Relaxed structures: BaZr on amorphous Al2O3

The learned potential PET-MAD made the oxide and the electrode by melting and quenching. DFT then relaxed the atoms toward forces of 0.1 eV/Å.

A periodic stack of oxide and electrode (Al58Ba14O87Zr14), relaxed in r2SCAN:
173
Lattice="10.5 0 0 0 10.5 0 0 0 26.8885" pbc="T T T"
O 6.069 3.667 0.234
Al 2.726 6.23 0.154
O 8.88 5.01 0.408
O 6.168 6.139 0.399
Al 0.317 0.905 0.527
O 3.415 4.488 0.504
O 3.92 1.655 0.587
Al 5.671 2.003 0.58
Al 2.708 2.931 0.841
O 1.652 10.188 0.786
Al 3.475 10.418 0.809
Al 7.184 4.838 1.006
O 1.029 6.241 0.962
Al 0.996 8.199 0.996
O 9.682 8.365 1.046
Al 5.675 7.783 1.061
O 3.978 7.087 1.349
Al 10.057 5.585 1.629
O 4.885 9.712 1.639
O 10.218 1.579 2.034
O 6.131 1.651 2.241
O 7.949 10.097 2.433
O 2.271 2.725 2.534
O 6.634 7.851 2.538
O 1.879 8.146 2.594
O 7.28 4.403 2.708
O 9.01 6.561 2.745
Al 6.205 10.38 2.687
O 0.036 4.338 2.78
Al 8.578 8.399 2.857
Al 3.281 7.041 2.984
Al 9.227 0.657 3.261
Al 0.619 2.643 3.301
Al 6.588 2.923 3.499
O 2.719 5.478 3.452
O 10.013 9.433 3.578
Al 3.071 3.797 3.759
Al 8.008 5.593 3.893
O 8.007 1.827 3.992
O 4.75 3.214 3.987
Al 0.955 8.588 4.001
Al 0.558 5.215 4.3
Al 6.15 7.886 4.267
O 5.851 9.786 4.344
O 0.103 1.325 4.444
O 4.222 7.674 4.426
O 7.964 8.215 4.629
O 1.481 3.723 4.764
O 6.504 6.144 4.757
O 0.741 6.969 4.758
O 9.296 5.034 4.967
O 2.055 9.532 5.034
O 6.851 3.533 5.284
Al 7.896 1.995 5.799
Al 5.014 2.77 5.779
Al 3.271 8.332 5.816
Al 10.494 0.258 5.872
O 3.47 1.941 5.937
O 8.737 0.34 6.035
Al 2.741 0.41 6.104
Al 6.277 5.039 6.141
Al 8.371 9.063 6.117
Al 5.746 10.209 6.066
O 6.168 1.405 6.261
O 10.118 8.771 6.535
O 4.08 9.772 6.521
Al 0.609 7.222 6.566
O 4.776 4.304 6.663
Al 9.112 4.771 6.734
O 9.011 2.958 6.907
O 6.822 9.14 6.944
O 1.26 0.674 6.987
O 2.289 7.502 6.973
O 0.082 5.659 7.155
O 7.554 5.397 7.281
Ba 2.079 3.744 7.363
Al 9.201 2.48 8.753
Ba 0.756 10.019 9.303
Ba 6.74 10.094 9.576
Ba 7.185 5.413 9.838
Ba 2.644 6.635 10.823
Ba 3.169 2.316 11.293
Ba 9.541 2.366 11.954
Zr 9.24 8.154 12.026
Zr 4.027 9.555 12.273
Zr 6.045 0.958 13.126
Zr 6.566 8.328 13.075
Zr 1.056 9.177 13.123
Ba 5.672 4.844 14.005
Zr 8.766 10.366 14.135
Zr 2.854 0.678 14.447
Ba 0.79 5.042 14.374
Zr 3.489 8.189 14.638
Zr 9.403 7.807 14.988
Zr 7.549 2.033 15.598
Zr 6.015 9.963 15.559
Zr 0.13 1.664 15.988
Zr 1.072 9.543 16.204
Zr 8.712 10.206 17.133
Ba 6.903 6.842 17.335
Ba 3.726 2.226 17.417
Ba 2.685 6.459 17.883
Ba 9.148 3.882 18.294
Al 0.048 0.808 19.038
O 8.92 10.357 19.437
Al 5.815 4.489 19.628
O 3.428 8.34 19.597
Ba 6.243 10.498 19.621
O 6.478 7.636 19.807
O 0.031 2.406 19.884
O 0.74 9.891 20.017
O 1.736 5.431 20.092
O 5.434 2.851 20.237
O 4.476 5.725 20.37
Al 4.816 7.569 20.447
O 9.473 7.438 20.623
Al 2.199 9.118 20.591
Al 0.453 6.398 20.828
Al 9.601 9.33 20.807
Al 7.662 7.379 21.12
Al 3.093 4.85 21.251
Al 0.371 3.24 21.392
O 1.539 7.699 21.467
O 4.983 8.916 21.594
O 2.132 3.301 21.665
O 7.915 9.06 21.743
O 6.957 1.113 21.88
O 10.426 5.034 21.924
Al 5.647 2.53 21.98
O 2.526 10.192 22.005
O 7.088 6.247 22.261
O 9.866 2.398 22.534
O 4.402 3.865 22.464
O 10.261 9.698 22.52
O 4.408 1.301 22.7
Al 8.228 2.052 22.815
O 2.959 5.822 22.813
Al 4.208 9.889 22.805
O 7.061 3.376 22.855
Al 7.142 10.127 22.91
Al 3.139 2.542 22.963
Al 1.16 0.166 23.061
Al 2.178 7.331 23.054
Al 7.054 5.048 23.484
Al 10.253 5.463 23.622
O 1.686 1.674 23.763
O 0.523 7.074 23.791
O 3.261 8.509 23.796
O 8.143 0.674 24.006
Al 3.992 4.957 24.004
Al 10.211 8.688 24.034
O 5.745 9.791 23.956
O 8.633 5.269 24.34
O 3.073 3.503 24.558
O 5.695 4.947 24.637
O 1.085 9.714 24.625
O 0.381 4.343 24.916
Al 1.473 2.935 25.011
O 8.871 8.491 25.036
Al 2.572 9.03 25.324
O 3.694 6.002 25.532
Al 8.159 1.173 25.686
O 8.672 2.754 25.735
Al 9.243 4.313 25.706
Al 5.722 9.877 25.708
O 3.959 9.855 26.053
O 6.454 0.935 26.267
Al 5.036 5.044 26.37
O 2.039 7.872 26.473
O 9.309 0.209 26.636
O 1.313 2.314 26.69
O 6.726 8.786 26.733
Al 8.608 8.978 26.66

A periodic stack of oxide and electrode (Al58Ba14O87Zr14), relaxed in r2SCAN:
173
Lattice="10.5 0 0 0 10.5 0 0 0 26.7507" pbc="T T T"
O 3.99 5.053 0.058
O 10.213 7.141 0.052
O 5.852 10.002 0.12
O 6.801 3.899 0.22
Al 5.9 8.287 0.281
O 0.474 1.37 0.44
Al 0.676 3.115 0.518
Al 5.13 3.77 0.505
O 7.556 7.853 0.788
Al 2.402 5.065 0.857
Al 5.691 0.939 1.01
O 4.411 7.805 1.094
O 0.499 9.331 1.08
Al 7.93 3.184 1.286
O 9.676 3.671 1.281
O 2.212 3.374 1.502
O 7.308 1.53 1.638
Al 0.272 7.627 1.749
O 1.565 6.289 1.82
Al 0.658 0.372 1.974
O 4.865 3.732 2.299
O 4.635 1.085 2.43
O 9.29 6.632 2.423
Al 3.307 2.442 2.614
Al 9.488 4.882 2.649
O 2.232 0.737 2.667
O 6.124 6.509 2.675
Al 7.697 7.492 2.658
O 7.817 4.224 2.764
Al 4.53 7.351 2.765
O 9.745 0.671 2.852
Al 8.061 0.511 2.962
O 7.544 9.265 2.996
Al 6.136 4.754 3.07
Al 3.685 10.444 3.388
O 3.529 6.097 3.553
Al 1.671 6.241 3.604
O 0.786 7.862 3.634
O 0.449 4.708 3.677
O 4.264 8.802 3.843
O 2.718 3.007 4.262
O 7.394 0.697 4.59
O 7.721 7.345 4.615
Al 1.031 3.355 4.783
O 6.228 4.826 4.791
Al 7.52 9.262 4.817
O 3.69 0.683 4.955
O 10.299 2.176 5.164
Al 0.217 8.59 5.194
Al 3.621 5.723 5.361
O 1.869 6.015 5.363
O 9.209 9.497 5.379
Al 7.482 5.885 5.574
Al 3.805 2.43 5.687
O 1.054 10.099 5.699
O 9.068 5.082 5.756
Al 4.658 8.663 5.759
O 6.284 9.142 6.042
Al 9.951 0.603 6.059
O 5.569 2.313 6.061
Al 0.222 5.739 6.058
Al 7.237 1.513 6.225
O 4.031 4.232 6.202
O 4.352 7.025 6.151
Al 2.585 0.192 6.267
O 0.719 4.072 6.43
Al 5.843 4.068 6.386
Al 9.376 3.335 6.513
O 0.045 7.413 6.511
O 3.567 9.436 6.942
O 2.815 1.759 7.023
O 6.725 5.452 7.132
Ba 8.292 8.505 7.889
Ba 2.562 7.531 8.348
O 9.511 3.389 8.359
Zr 8.744 1.531 8.595
Ba 5.007 0.6 8.679
Ba 1.685 3.209 8.78
Ba 7.171 4.663 9.521
Zr 0.031 10.285 10.578
Zr 5.393 8.249 11.511
Zr 7.698 0.231 11.6
Ba 9.304 7.092 11.664
Zr 3.878 5.508 11.8
Zr 2.774 0.54 11.921
Zr 5.362 2.614 12.04
Zr 2.202 8.093 12.024
Ba 0.032 3.096 12.235
Zr 6.263 5.55 13.193
Zr 10.389 10.098 13.292
Zr 5.179 0.049 13.669
Zr 7.23 8.486 13.853
Zr 4.312 7.532 14.136
Zr 2.33 9.768 14.639
Ba 3.361 2.965 14.794
Ba 1.041 6.433 14.758
Ba 7.772 2.21 14.982
Ba 4.995 9.331 17.188
Ba 9.807 8.718 17.778
Ba 0.322 4.103 18.112
Ba 5.228 5.301 18.717
O 1.234 7.836 19.648
O 9.192 3.005 19.733
O 4.044 7.567 19.704
O 5.567 10.108 19.708
O 2.349 5.014 19.75
O 6.299 2.685 19.895
Al 2.522 6.741 20.076
Al 9.029 6.488 20.224
O 1.206 2.326 20.323
O 8.663 8.241 20.333
O 2.787 10.131 20.308
Al 6.471 0.933 20.377
Al 7.742 3.632 20.405
O 7.52 5.422 20.44
O 10.474 10.442 20.41
Al 4.335 9.144 20.474
Al 1.265 9.255 20.607
O 8.166 0.699 20.709
Al 9.96 1.732 20.687
O 3.595 2.54 20.892
Al 2.239 3.72 20.914
Al 2.461 1.197 21.022
Al 8.951 9.7 21.178
O 5.143 4.768 21.286
Al 5.215 3.03 21.487
O 5.691 1.264 21.933
O 9.854 6.21 21.853
O 2.47 6.664 21.91
Al 6.622 5.443 22.122
O 7.364 3.475 22.162
O 4.316 8.875 22.191
O 0.931 8.727 22.26
O 9.985 2.245 22.416
Al 0.801 6.969 22.511
O 1.753 0.783 22.601
O 1.952 3.707 22.675
O 5.619 6.797 22.849
Al 3.877 7.078 22.942
O 9.225 9.876 22.944
Al 8.58 2.842 23.338
O 4.892 3.181 23.424
Al 0.523 10.076 23.411
Al 1.067 2.221 23.515
Al 5.829 1.703 23.618
Al 9.058 5.804 23.594
Al 4.919 9.465 23.729
Al 3.321 3.907 23.844
O 6.664 9.14 23.973
O 7.546 1.466 24.09
O 0.372 6.361 24.084
Al 6.785 7.217 24.131
O 9.217 4.162 24.224
O 3.606 5.637 24.165
Al 8.095 10.221 24.278
O 4.684 0.587 24.36
O 3.759 8.279 24.481
O 0.196 1.021 24.576
O 2.548 2.56 24.809
O 8.421 7.16 24.781
O 0.913 9.157 24.918
Al 3.547 1.275 25.586
O 5.734 7.119 25.63
Al 2.465 8.803 25.641
Al 0.784 6.262 25.742
Al 4.054 6.498 25.704
O 8.963 9.761 25.787
O 2.356 7.062 26.133
Al 0.206 10.447 26.07
O 2.741 10.402 26.233
Al 8.788 8.011 26.28
O 1.143 4.639 26.386
O 4.698 2.11 26.71

A periodic stack of oxide and electrode (Al58Ba14O87Zr14), relaxed in r2SCAN:
173
Lattice="10.5 0 0 0 10.5 0 0 0 27.5505" pbc="T T T"
Al 3.649 1.438 0.134
O 7.926 9.776 0.098
O 4.526 2.978 0.201
O 5.612 7.774 0.308
Al 9.229 5.475 0.412
O 5.001 0.163 0.507
Al 1.987 5.814 0.519
Al 4.348 9.02 0.622
O 8.696 3.759 0.666
Al 6.126 3.388 0.79
Al 9.674 9.786 0.833
Al 6.701 0.227 0.943
O 8.135 6.651 0.915
O 9.788 0.997 1.015
O 7.097 1.923 1.021
O 0.315 5.41 1.125
O 1.114 9.705 1.325
Al 6.53 6.656 1.44
O 2.3 7.381 1.354
Al 1.147 1.187 1.554
O 5.688 5.031 1.607
Al 8.843 2.302 1.758
O 2.976 1.529 2.016
O 2.488 4.802 2.099
O 0.334 2.748 2.288
O 9.478 8.912 2.371
O 4.03 9.096 2.406
Al 0.799 4.432 2.542
Al 4.158 4.966 2.576
O 6.748 9.959 2.597
Al 2.959 7.765 2.908
O 6.817 7.327 3.116
Al 0.583 9.395 3.057
Al 7.941 8.739 3.191
O 0.733 0.579 3.401
O 8.214 2.081 3.392
O 4.152 6.55 3.425
Al 3.58 2.154 3.547
Al 5.173 9.932 3.504
O 4.489 3.744 3.796
O 5.073 1.157 3.955
O 1.613 8.231 3.978
Al 0.422 2.228 4.104
O 0.064 4.293 4.139
Al 6.831 1.773 4.427
Al 5.556 7.148 4.371
O 2.174 2.675 4.576
O 8.672 9.107 4.747
O 5.241 8.794 4.843
Al 5.165 4.178 5.433
O 10.047 1.59 5.536
O 5.887 5.834 5.493
Al 8.938 0.207 5.636
O 6.563 3.121 5.567
O 1.844 5.75 5.556
O 7.266 0.63 5.688
Al 10.352 5.139 5.698
Al 1.424 7.471 5.681
Al 2.272 4.037 5.841
O 10.192 6.966 5.798
O 8.625 4.91 6.176
Al 9.012 8.167 6.247
O 3.86 3.935 6.535
O 0.722 3.787 6.713
Al 7.216 5.909 6.752
Al 7.768 3.471 6.869
O 7.546 7.582 6.959
O 1.672 8.604 6.957
O 9.548 9.691 6.978
Al 10.498 2.211 7.18
Ba 5.689 9.696 7.285
O 8.882 2.55 7.802
O 6.767 4.594 7.845
O 0.932 1.009 7.99
Al 0.629 9.723 7.965
Ba 4.564 4.18 9.19
Ba 1.943 7.242 9.852
Ba 8.708 3.653 10.212
Ba 1.707 0.85 10.694
Ba 8.55 8.751 10.92
Zr 5.719 1.223 11.773
Zr 4.783 8.461 12.193
Zr 6.168 4.27 12.675
Zr 3.661 3.023 12.849
Zr 3.61 6.026 13.219
Zr 8.3 1.79 13.34
Ba 10.471 5.434 13.373
Zr 2.044 8.464 13.463
Zr 3.661 0.272 13.827
Zr 6.662 9.784 13.799
Zr 6.619 6.764 14.29
Zr 5.965 1.861 15.031
Ba 0.954 2.143 15.095
Zr 7.746 4.061 15.098
Zr 4.334 8.293 15.286
Zr 4.759 4.649 15.356
Ba 9.457 8.948 15.683
Ba 1.714 6.302 17.665
Ba 6.952 5.59 18.148
Ba 4.058 2.271 18.302
Ba 6.529 9.793 18.404
Ba 0.574 0.355 19.131
Al 9.217 7.628 19.44
O 9.238 5.834 19.509
O 1.294 5.133 19.997
O 0.289 8.299 20.003
O 10.464 2.705 20.099
Al 10.136 4.458 20.111
O 3.957 3.701 20.638
O 8.889 0.5 20.711
O 2.528 1.034 20.849
O 6.422 5.71 21.131
O 8.161 8.112 21.068
Al 9.273 2.129 21.263
O 8.68 3.838 21.338
Al 3.741 10.267 21.367
Al 2.892 2.582 21.538
Al 2.129 5.359 21.487
Al 4.932 4.804 21.578
Al 1.016 8.225 21.563
O 2.726 8.675 21.602
Al 8.759 9.635 21.79
O 3.736 6.058 22.009
Al 6.972 7.208 22.012
Al 7.467 4.651 22.249
O 1.094 6.602 22.296
O 1.872 3.828 22.366
O 10.396 9.262 22.549
O 5.64 8.065 22.723
O 5.972 3.807 22.752
Al 3.839 7.811 22.767
O 9.382 1.846 23.046
O 7.583 10.015 23.044
O 3.654 2.278 23.075
O 7.785 6.116 23.236
O 4.098 10.006 23.258
Al 5.861 9.821 23.613
Al 5.202 2.547 23.857
Al 0.725 6.031 23.924
O 9.977 4.78 23.955
Al 2.639 3.556 24.065
Al 8.157 0.966 24.169
O 6.346 1.246 24.199
Al 10.086 3.033 24.227
Al 0.058 9.215 24.334
O 3.136 7.829 24.419
O 2.199 5.273 24.506
O 10.184 7.398 24.517
O 1.244 2.55 24.753
Al 8.734 6.295 24.764
O 4.245 3.576 24.969
O 1.489 10.037 24.958
O 9.133 10.108 25.023
Al 3.506 9.596 25.114
O 8.74 2.472 25.323
O 5.41 9.14 25.276
Al 3.051 6.421 25.617
O 7.663 7.572 25.615
Al 1.821 1.136 25.698
O 4.93 6.191 25.653
O 3.566 0.856 25.81
Al 5.9 7.601 26.005
O 8.938 5.246 26.206
Al 8.594 8.932 26.251
Al 4.708 4.426 26.419
Al 8.171 3.654 26.469
O 1.565 6.882 26.599
O 6.486 4.038 26.69
O 3.117 9.001 26.928
O 3.236 5.17 27.044
O 10.198 8.739 27.042
O 1.783 1.484 27.424
Al 1.498 8.423 27.521
